Relaxed point defects in Au4Ti3O8 (R-3m)

Each is one defect in a periodic cell, named by the atoms that it adds and removes. Nearby atoms may have rearranged, and its site needn't be the most stable one. Unless it was free, the lattice is the bulk crystal's, which may come from another functional.

Ti in place of one O atom (Au24O47Ti19, charge +4), loosely relaxed in r2SCAN:
90
Lattice="3.0259 8.7349 -6.1186 9.0776 1.747 6.1186 9.0776 -1.747 -6.1186" pbc="T T T"
Au 12.115 6.989 -11.227
Ti 12.254 5.179 -9.21
O 10.629 6.12 -8.296
O 13.45 6.21 -8.284
O 9.079 3.522 -8.23
O 12.103 3.46 -8.22
O 7.599 6.103 -8.233
Au 12.112 3.495 -6.164
Au 10.609 6.113 -6.168
Au 13.635 6.133 -6.223
Au 16.687 6.137 -6.195
Au 7.601 0.854 -6.128
Au 10.584 0.87 -6.1
Au 9.077 3.5 -6.134
Au 7.584 6.115 -6.143
Au 6.06 8.733 -6.114
Au 12.146 8.725 -6.147
O 15.16 3.709 -4.158
O 13.808 6.08 -4.174
O 7.426 0.809 -4.101
O 10.783 0.844 -4.072
O 13.532 0.832 -4.089
O 6.064 3.481 -4.109
O 12.119 3.515 -4.115
O 9.058 3.64 -4.088
O 4.385 5.983 -4.14
O 10.459 6.025 -4.119
O 7.691 6.053 -4.099
O 16.675 6.138 -4.093
O 19.638 6.082 -4.069
O 18.132 8.73 -4.056
O 9.166 8.761 -4.096
O 15.142 8.781 -4.087
O 6.142 8.916 -4.093
O 12.172 8.921 -4.093
Ti 10.762 -0.815 -3.168
Ti 7.639 -0.726 -3.065
Ti 12.187 1.785 -3.063
Ti 16.552 4.245 -3.109
Ti 4.568 4.305 -3.075
Ti 10.552 4.331 -3.116
Ti 7.568 4.441 -3.1
Ti 9.114 7 -3.127
Ti 14.984 7.033 -3.111
Ti 18.146 6.978 -3.11
Ti 6.118 1.809 -2.992
Ti 13.55 4.428 -3.045
Ti 10.69 9.559 -2.963
O 9.104 -0.223 -2.105
O 6.066 0.01 -2.075
O 12.182 0.025 -2.06
O 4.662 2.679 -2.073
O 13.549 2.772 -2.088
O 6.013 5.083 -2.097
O 12.116 5.139 -2.106
O 9.079 5.252 -2.072
O 15.134 5.282 -2.107
O 10.514 7.903 -2.066
O 7.751 7.968 -2.105
O 3.079 -0.168 -2.019
O 15.213 -0.133 -2.047
O 1.36 2.744 -2.008
O 7.432 2.719 -2.036
O 10.79 2.732 -2.049
O 16.771 2.742 -2.034
O 13.803 7.954 -2.049
Au 6.055 5.268 -0.068
Au 12.109 5.271 -0.067
Au 6.096 0.013 -0.019
Au 12.146 0.023 -0.015
Au 15.207 0.01 -0.019
Au 4.547 2.625 -0.012
Au 7.589 2.63 0.01
Au 13.664 2.64 -0.047
Au 10.635 2.654 -0.004
Au 9.077 5.245 -0.017
Au 15.149 5.252 -0.046
Au 10.62 7.879 -0.032
Au 13.614 7.899 -0.036
O 7.735 2.545 2.047
O 13.782 2.537 1.991
O 9.062 5.22 2.04
O 12.079 5.387 1.977
O 10.483 2.589 2.058
Ti 4.677 0.925 3.04
Ti 10.562 0.966 3.042
Ti 13.553 1.034 3.005
Ti 10.64 5.943 3.009
Ti 9.018 3.412 3.07
O 9.118 1.751 4.109

Ti in place of one O atom (Au24O47Ti19, charge +6), loosely relaxed in r2SCAN:
90
Lattice="3.0259 8.7349 -6.1186 9.0776 1.747 6.1186 9.0776 -1.747 -6.1186" pbc="T T T"
O 12.14 6.968 -10.169
Ti 11.951 5.154 -9.298
Ti 10.501 7.752 -9.275
Ti 7.482 7.885 -9.077
Ti 13.696 7.538 -8.989
O 9.117 3.309 -8.151
O 12.066 3.49 -8.171
O 7.502 6.214 -8.18
O 10.717 6.264 -8.181
O 13.46 6.027 -8.091
Au 7.597 6.115 -6.151
Au 10.587 6.116 -6.153
Au 9.1 -1.727 -6.112
Au 7.672 0.878 -6.123
Au 9.128 3.412 -6.111
Au 12.091 3.448 -6.105
Au 6.07 3.498 -6.118
Au 13.592 6.092 -6.064
Au 16.639 6.106 -6.121
Au 15.151 8.719 -6.141
Au 10.614 0.851 -5.94
O 18.186 8.964 -4.169
O 13.377 0.826 -4.101
O 6.041 3.519 -4.063
O 15.142 3.66 -4.089
O 10.45 5.998 -4.122
O 16.503 6.031 -4.077
O 19.743 6.011 -4.115
O 4.37 6.068 -4.096
O 7.714 6.064 -4.127
O 9.08 8.706 -4.106
O 15.166 8.745 -4.089
O 5.95 8.928 -4.109
O 12.051 8.873 -4.107
O 7.606 0.944 -4.029
O 9.051 3.433 -4.019
O 12.164 3.44 -4.043
O 13.744 6.099 -4.045
Ti 13.698 4.452 -3.205
Ti 13.571 9.569 -3.178
Ti 5.824 1.778 -3.087
Ti 4.472 4.441 -3.129
Ti 16.683 4.389 -3.06
Ti 10.692 4.48 -3.129
Ti 7.46 4.582 -3.121
Ti 7.613 9.556 -3.127
Ti 15.186 7.007 -3.001
Ti 8.91 1.843 -2.886
Ti 9.131 7.03 -2.947
Ti 12.422 1.795 -2.848
O 9.208 0.032 -2.205
O 10.637 2.483 -2.198
O 15.042 -0.164 -2.1
O 3.018 -0.134 -2.052
O 6.066 0.036 -2.092
O 12.075 -0.015 -2.086
O 1.416 2.654 -2.132
O 9.087 5.215 -2.09
O 7.676 7.941 -2.078
O 13.794 7.969 -2.061
O 4.672 2.72 -2.02
O 7.507 2.655 -2.015
O 16.811 2.693 -2.037
O 13.647 2.759 -1.996
O 12.057 5.004 -2.032
O 6.071 5.1 -2.039
O 15.147 5.248 -2.043
O 10.462 7.945 -2.05
Au 9.101 -0.004 -0.053
Au 15.13 0.018 -0.076
Au 2.97 0.048 -0.02
Au 6.059 0.003 -0.038
Au 4.465 2.643 0.002
Au 10.594 2.568 -0.042
Au 13.673 2.639 0.02
Au 6.057 5.244 -0.006
Au 9.084 5.219 -0.032
Au 12.097 5.22 -0.01
Au 10.586 7.866 -0.022
Au 13.624 7.879 -0.033
Au 7.523 2.63 0.069
O 10.43 2.509 2.001
O 13.725 2.562 2.03
O 9.064 5.234 2.014
O 12.153 5.41 2.015
O 7.649 2.55 2.075
Ti 7.577 0.93 3.03
Ti 9.093 3.495 3.082
Ti 10.576 6.003 3.089
O 9.079 1.728 4.066

Ti in place of one O atom (Au24O47Ti19, charge +5, atomic moments summing to 0.8 μB), loosely relaxed in r2SCAN:
90
Lattice="3.0259 8.7349 -6.1186 9.0776 1.747 6.1186 9.0776 -1.747 -6.1186" pbc="T T T"
O 12.112 6.946 -10.185
Ti 11.954 5.147 -9.291
Ti 10.493 7.744 -9.282
Ti 13.695 7.563 -9.077
Ti 7.483 7.88 -9.083
O 9.097 3.326 -8.163
O 12.08 3.486 -8.164
O 7.484 6.21 -8.181
O 10.717 6.258 -8.175
O 13.466 6.083 -8.117
Au 7.638 0.88 -6.139
Au 9.111 3.437 -6.122
Au 12.091 3.443 -6.107
Au 6.068 3.499 -6.121
Au 7.598 6.111 -6.147
Au 10.597 6.119 -6.145
Au 13.597 6.098 -6.084
Au 16.634 6.103 -6.128
Au 10.562 0.889 -5.602
O 18.172 8.945 -4.166
O 13.446 0.811 -4.102
O 6.048 3.516 -4.066
O 15.127 3.661 -4.089
O 10.459 6.009 -4.112
O 16.497 6.034 -4.09
O 19.75 5.999 -4.101
O 4.372 6.056 -4.099
O 7.722 6.062 -4.118
O 13.738 6.085 -4.057
O 9.085 8.708 -4.101
O 15.162 8.739 -4.106
O 6.004 8.892 -4.123
O 12.059 8.874 -4.122
O 7.565 0.923 -4.039
O 9.05 3.483 -4.024
O 12.16 3.486 -4.047
Ti 13.699 4.452 -3.175
Ti 5.841 1.765 -3.092
Ti 4.483 4.427 -3.133
Ti 16.687 4.391 -3.085
Ti 10.691 4.492 -3.11
Ti 7.473 4.574 -3.114
Ti 7.61 9.568 -3.121
Ti 8.95 1.824 -2.962
Ti 1.503 4.234 -2.969
Ti 15.171 7.012 -3.018
Ti 12.384 1.792 -2.938
Ti 9.137 7.036 -2.936
O 9.194 0.029 -2.222
O 10.625 2.499 -2.195
O 15.066 -0.168 -2.093
O 3.016 -0.132 -2.075
O 6.06 0.019 -2.09
O 12.062 -0.002 -2.125
O 16.78 2.702 -2.055
O 9.088 5.228 -2.071
O 7.685 7.94 -2.073
O 13.789 7.971 -2.07
O 7.542 2.63 -2.048
O 1.38 2.666 -2.033
O 4.684 2.715 -2.031
O 13.586 2.733 -2.013
O 12.064 5.019 -2.013
O 6.073 5.087 -2.035
O 15.152 5.252 -2.047
O 10.47 7.95 -2.045
Au 9.099 -0.005 -0.07
Au 12.114 -0.01 -0.052
Au 15.129 0.009 -0.072
Au 0.028 0.019 -0.006
Au 6.061 -0.001 -0.036
Au 2.986 0.057 -0.046
Au 4.488 2.63 -0.011
Au 10.592 2.579 -0.034
Au 13.658 2.629 0.006
Au 6.057 5.236 -0.004
Au 9.092 5.219 -0.012
Au 12.098 5.214 0.014
Au 10.588 7.857 -0.014
Au 13.626 7.88 -0.039
Au 7.55 2.628 0.05
O 10.432 2.531 2.017
O 13.735 2.557 2.02
O 9.092 5.221 2.034
O 12.135 5.39 2.044
O 7.666 2.557 2.067
Ti 10.544 0.841 2.921
Ti 7.57 0.941 3.01
Ti 9.103 3.5 3.138
O 9.079 1.719 4.06

Ti in place of one Au atom (Au23O48Ti19, charge +2, atomic moments summing to 0.9 μB), loosely relaxed in r2SCAN:
90
Lattice="3.0259 8.7349 -6.1186 9.0776 1.747 6.1186 9.0776 -1.747 -6.1186" pbc="T T T"
O 12.097 6.99 -10.203
Ti 12.105 5.239 -9.164
O 9.082 3.324 -8.156
O 12.11 3.49 -8.162
O 10.748 6.21 -8.156
O 13.504 6.215 -8.186
O 7.428 6.206 -8.139
Au 10.602 0.827 -6.129
Au 9.077 3.49 -6.122
Au 12.1 3.493 -6.123
Au 10.596 6.127 -6.111
Au 13.628 6.117 -6.13
Au 16.635 6.117 -6.125
Au 4.555 6.152 -6.112
Au 7.549 6.159 -6.111
Au 3.044 8.728 -6.122
Au 15.129 8.73 -6.12
O 6.052 8.908 -4.241
O 7.406 0.777 -4.084
O 10.725 0.784 -4.103
O 13.471 0.785 -4.1
O 6.044 3.493 -4.079
O 12.099 3.494 -4.084
O 9.067 3.663 -4.089
O 15.132 3.662 -4.077
O 4.407 6.044 -4.079
O 7.687 6.046 -4.083
O 10.438 6.046 -4.069
O 13.761 6.049 -4.073
O 16.503 6.044 -4.069
O 19.813 6.046 -4.066
O 9.081 8.735 -4.082
O 15.13 8.753 -4.061
O 12.113 8.886 -4.068
O 18.138 8.885 -4.068
Ti 7.568 -0.873 -3.055
Ti 10.573 -0.858 -3.058
Ti 6.065 1.749 -3.059
Ti 4.534 4.362 -3.067
Ti 7.56 4.379 -3.067
Ti 10.583 4.37 -3.072
Ti 13.613 4.379 -3.078
Ti 16.644 4.365 -3.059
Ti 13.592 9.593 -3.086
Ti 13.638 -0.856 -3.049
Ti 12.103 1.762 -3.037
Ti 9.078 6.987 -3.04
Ti 15.142 6.98 -3.05
O 9.095 -0.152 -2.061
O 15.114 -0.15 -2.061
O 12.102 -0.021 -2.06
O 7.42 2.69 -2.054
O 10.723 2.692 -2.052
O 13.471 2.692 -2.052
O 16.79 2.689 -2.051
O 12.097 5.071 -2.053
O 7.677 7.963 -2.065
O 6.056 -0.005 -2.037
O 1.388 2.693 -2.04
O 4.668 2.688 -2.045
O 6.047 5.065 -2.039
O 9.066 5.236 -2.042
O 15.13 5.238 -2.039
O 10.431 7.956 -2.038
O 13.757 7.951 -2.023
O 3.021 -0.175 -1.886
Ti 3.029 0.009 -0.01
Au 6.034 0.003 -0.002
Au 9.085 0 -0.005
Au 15.117 0.002 -0.006
Au 4.516 2.583 -0.011
Au 7.576 2.616 -0.01
Au 10.597 2.612 0.004
Au 13.603 2.62 0.003
Au 16.633 2.609 -0.009
Au 6.051 5.232 0.001
Au 9.078 5.238 -0.002
Au 12.099 5.249 -0.013
Au 15.126 5.239 0
Au 10.577 7.871 0.009
O 7.724 2.531 2.036
O 9.086 5.245 2.038
O 12.103 5.414 2.027
O 10.475 2.52 2.062
O 13.728 2.522 2.06
Ti 13.642 0.867 3.023
Ti 10.59 6.115 3.05
Ti 7.564 0.877 3.054
Ti 9.077 3.5 3.055
O 9.072 1.745 4.078

Au in place of one O atom (Au25O47Ti18, charge +1), loosely relaxed in r2SCAN:
90
Lattice="3.0259 8.7349 -6.1186 9.0776 1.747 6.1186 9.0776 -1.747 -6.1186" pbc="T T T"
O 12.087 6.91 -10.162
Ti 11.991 5.141 -9.248
Ti 10.521 7.755 -9.228
Ti 13.634 7.64 -8.994
O 9.121 3.284 -8.184
O 12.075 3.435 -8.165
O 10.678 6.158 -8.176
O 13.441 6.055 -8.101
O 7.461 6.252 -8.145
Au 10.578 0.854 -6.244
Au 9.075 -1.739 -6.103
Au 6.072 3.507 -6.108
Au 9.085 3.512 -6.147
Au 12.093 3.463 -6.102
Au 15.13 3.501 -6.114
Au 4.537 6.125 -6.109
Au 7.557 6.14 -6.102
Au 10.568 6.112 -6.136
Au 13.591 6.103 -6.069
Au 16.622 6.134 -6.119
Au 12.074 8.708 -6.098
O 7.411 0.777 -4.07
O 13.396 0.85 -4.069
O 6.067 3.496 -4.065
O 9.087 3.698 -4.082
O 15.124 3.706 -4.075
O 4.383 6.033 -4.062
O 19.768 5.983 -4.104
O 7.679 6.054 -4.064
O 10.435 6.087 -4.087
O 16.521 6.058 -4.067
O 9.045 8.74 -4.086
O 15.13 8.762 -4.066
O 5.971 8.945 -4.075
O 18.111 8.907 -4.1
O 12.17 3.553 -4.04
O 13.768 6.124 -4.044
O 12.051 8.861 -4.05
Au 9.898 1.282 -3.851
Ti 4.554 4.37 -3.054
Ti 7.567 4.395 -3.065
Ti 10.654 4.478 -3.108
Ti 13.656 4.505 -3.125
Ti 13.572 9.582 -3.057
Ti 4.476 -0.77 -3.044
Ti 6.087 1.756 -3.002
Ti 16.671 4.384 -3.042
Ti 9.017 7.006 -3.025
Ti 15.235 7.047 -3.007
Ti 10.578 9.595 -3.042
Ti 12.301 1.837 -2.866
O 15.064 -0.143 -2.07
O 7.48 2.698 -2.063
O 16.787 2.686 -2.081
O 12.098 5.142 -2.05
O 9.086 5.271 -2.053
O 7.643 7.98 -2.062
O 9.064 -0.213 -2.021
O 2.988 -0.133 -2.04
O 6.048 -0.012 -2.04
O 12.08 0.011 -2.044
O 4.703 2.709 -2.027
O 10.753 2.744 -2.039
O 13.569 2.81 -1.974
O 6.072 5.078 -2.036
O 15.171 5.285 -2.032
O 10.403 7.948 -2.04
O 13.778 7.953 -2.03
Au 2.985 0.033 0.004
Au 6.035 0.005 -0.006
Au 12.086 0.013 0.008
Au 15.094 0.014 -0.028
Au 4.513 2.642 0.008
Au 7.555 2.608 -0.019
Au 10.578 2.611 -0.015
Au 16.617 2.604 -0.031
Au 9.071 5.24 -0.024
Au 12.109 5.263 -0.018
Au 10.566 7.866 -0.013
Au 13.62 2.672 0.062
O 7.642 2.504 2.018
O 10.405 2.467 2.004
O 9.049 5.23 2.003
O 12.158 5.395 2.014
O 13.746 2.589 2.084
Ti 4.541 0.887 3.006
Ti 9.014 3.466 2.971
Ti 10.621 5.982 3.053
O 10.494 4.335 3.898
O 9.039 1.745 4.072

Au in place of one O atom (Au25O47Ti18, charge +3), loosely relaxed in r2SCAN:
90
Lattice="3.0259 8.7349 -6.1186 9.0776 1.747 6.1186 9.0776 -1.747 -6.1186" pbc="T T T"
Au 12.086 6.989 -12.216
O 12.103 6.914 -10.158
Ti 11.98 5.125 -9.266
Ti 10.482 7.723 -9.245
Ti 13.626 7.603 -8.924
O 9.148 3.276 -8.157
O 12.076 3.427 -8.158
O 10.68 6.156 -8.18
O 13.441 6.016 -8.078
O 7.463 6.266 -8.142
Au 10.526 0.874 -6.23
Au 6.087 3.509 -6.106
Au 9.128 3.499 -6.13
Au 12.107 3.459 -6.094
Au 4.537 6.123 -6.108
Au 7.557 6.145 -6.107
Au 10.577 6.121 -6.141
Au 13.596 6.09 -6.056
Au 16.625 6.133 -6.119
Au 12.067 8.715 -6.109
O 7.42 0.766 -4.086
O 13.327 0.87 -4.081
O 6.075 3.492 -4.064
O 9.113 3.699 -4.092
O 15.156 3.697 -4.075
O 4.388 6.034 -4.058
O 7.686 6.043 -4.077
O 19.77 5.971 -4.118
O 10.45 6.099 -4.093
O 16.532 6.061 -4.063
O 9.022 8.738 -4.1
O 15.12 8.769 -4.061
O 12.023 8.861 -4.056
O 18.1 8.901 -4.118
O 5.912 8.981 -4.086
O 12.19 3.532 -4.037
O 13.779 6.127 -4.039
Au 9.811 1.336 -3.778
Ti 13.695 4.491 -3.169
Ti 4.571 4.381 -3.053
Ti 7.579 4.389 -3.064
Ti 10.69 4.529 -3.105
Ti 13.539 9.562 -3.08
Ti 4.438 -0.744 -3.034
Ti 6.082 1.762 -2.996
Ti 16.699 4.41 -3.029
Ti 8.999 7.016 -3.03
Ti 15.24 7.049 -2.983
Ti 10.558 9.609 -3.035
Ti 12.341 1.847 -2.791
O 15.022 -0.13 -2.093
O 6.043 -0.012 -2.054
O 7.494 2.689 -2.067
O 10.76 2.711 -2.071
O 16.811 2.684 -2.06
O 9.102 5.269 -2.063
O 7.621 7.986 -2.074
O 9.082 -0.199 -2.042
O 2.969 -0.121 -2.032
O 12.072 0.008 -2.035
O 4.713 2.704 -2.014
O 13.625 2.818 -1.961
O 6.092 5.073 -2.035
O 12.119 5.122 -2.043
O 15.189 5.282 -2.028
O 10.378 7.96 -2.041
O 13.774 7.954 -2.027
Au 6.025 0.008 -0.019
Au 12.085 0.005 0.017
Au 15.078 0.009 -0.047
Au 2.938 0.078 0.003
Au 7.544 2.604 -0.025
Au 10.576 2.599 -0.03
Au 16.662 2.591 -0.021
Au 4.465 2.655 0.011
Au 6.076 5.245 0.002
Au 9.084 5.242 -0.028
Au 12.129 5.253 -0.014
Au 10.57 7.864 -0.022
Au 13.654 2.679 0.064
O 7.627 2.51 2.008
O 10.394 2.458 1.995
O 9.053 5.236 2.003
O 12.183 5.39 2.014
O 13.748 2.598 2.078
Ti 9.007 3.468 2.946
Ti 4.525 0.879 2.98
Ti 10.643 5.951 3.042
O 10.502 4.322 3.883
O 9.02 1.745 4.074

Au in place of one O atom (Au25O47Ti18, charge +2, atomic moments summing to 0.9 μB), loosely relaxed in r2SCAN:
90
Lattice="3.0259 8.7349 -6.1186 9.0776 1.747 6.1186 9.0776 -1.747 -6.1186" pbc="T T T"
O 12.099 6.912 -10.16
Ti 11.987 5.134 -9.255
Ti 10.51 7.745 -9.239
Ti 13.63 7.62 -8.957
O 9.131 3.282 -8.174
O 12.071 3.432 -8.162
O 10.682 6.164 -8.177
O 13.442 6.035 -8.087
O 7.465 6.256 -8.141
Au 10.554 0.864 -6.247
Au 9.07 -1.74 -6.103
Au 6.077 3.509 -6.105
Au 9.105 3.503 -6.141
Au 12.099 3.46 -6.099
Au 15.136 3.501 -6.114
Au 4.538 6.126 -6.108
Au 7.56 6.143 -6.102
Au 10.574 6.115 -6.137
Au 13.595 6.097 -6.059
Au 16.624 6.133 -6.118
Au 12.074 8.715 -6.102
O 7.417 0.778 -4.076
O 13.364 0.858 -4.075
O 6.068 3.496 -4.064
O 9.094 3.692 -4.087
O 15.134 3.703 -4.073
O 4.384 6.036 -4.059
O 7.683 6.049 -4.069
O 19.768 5.981 -4.111
O 10.441 6.088 -4.091
O 16.524 6.059 -4.064
O 9.035 8.74 -4.092
O 15.13 8.765 -4.062
O 12.042 8.863 -4.054
O 18.11 8.907 -4.107
O 5.943 8.959 -4.08
O 12.179 3.54 -4.04
O 13.771 6.127 -4.037
Au 9.872 1.296 -3.819
Ti 4.561 4.375 -3.052
Ti 7.571 4.392 -3.066
Ti 10.666 4.498 -3.114
Ti 13.668 4.5 -3.138
Ti 13.56 9.571 -3.068
Ti 4.465 -0.761 -3.036
Ti 6.086 1.759 -2.999
Ti 16.677 4.389 -3.034
Ti 9.008 7.012 -3.02
Ti 15.24 7.046 -2.996
Ti 10.569 9.603 -3.04
Ti 12.312 1.841 -2.829
O 15.046 -0.139 -2.079
O 7.484 2.696 -2.063
O 10.75 2.723 -2.055
O 16.797 2.684 -2.072
O 9.093 5.267 -2.06
O 7.634 7.983 -2.066
O 9.075 -0.203 -2.03
O 2.982 -0.128 -2.036
O 6.051 -0.01 -2.046
O 12.078 0.007 -2.04
O 4.705 2.707 -2.021
O 13.589 2.811 -1.966
O 6.079 5.077 -2.036
O 12.1 5.127 -2.047
O 15.177 5.283 -2.028
O 10.396 7.953 -2.043
O 13.776 7.956 -2.029
Au 6.033 0.005 -0.011
Au 12.09 0.008 0.013
Au 15.09 0.013 -0.035
Au 2.964 0.053 0.004
Au 4.487 2.647 0.009
Au 7.545 2.609 -0.021
Au 10.575 2.604 -0.023
Au 16.638 2.599 -0.027
Au 9.074 5.24 -0.029
Au 12.115 5.26 -0.017
Au 10.569 7.866 -0.019
Au 13.635 2.674 0.065
O 7.634 2.507 2.014
O 10.402 2.466 1.999
O 9.047 5.234 2.001
O 12.167 5.395 2.013
O 13.749 2.592 2.083
Ti 4.533 0.887 2.99
Ti 9.016 3.467 2.954
Ti 10.627 5.972 3.041
O 10.498 4.333 3.885
O 9.032 1.748 4.071
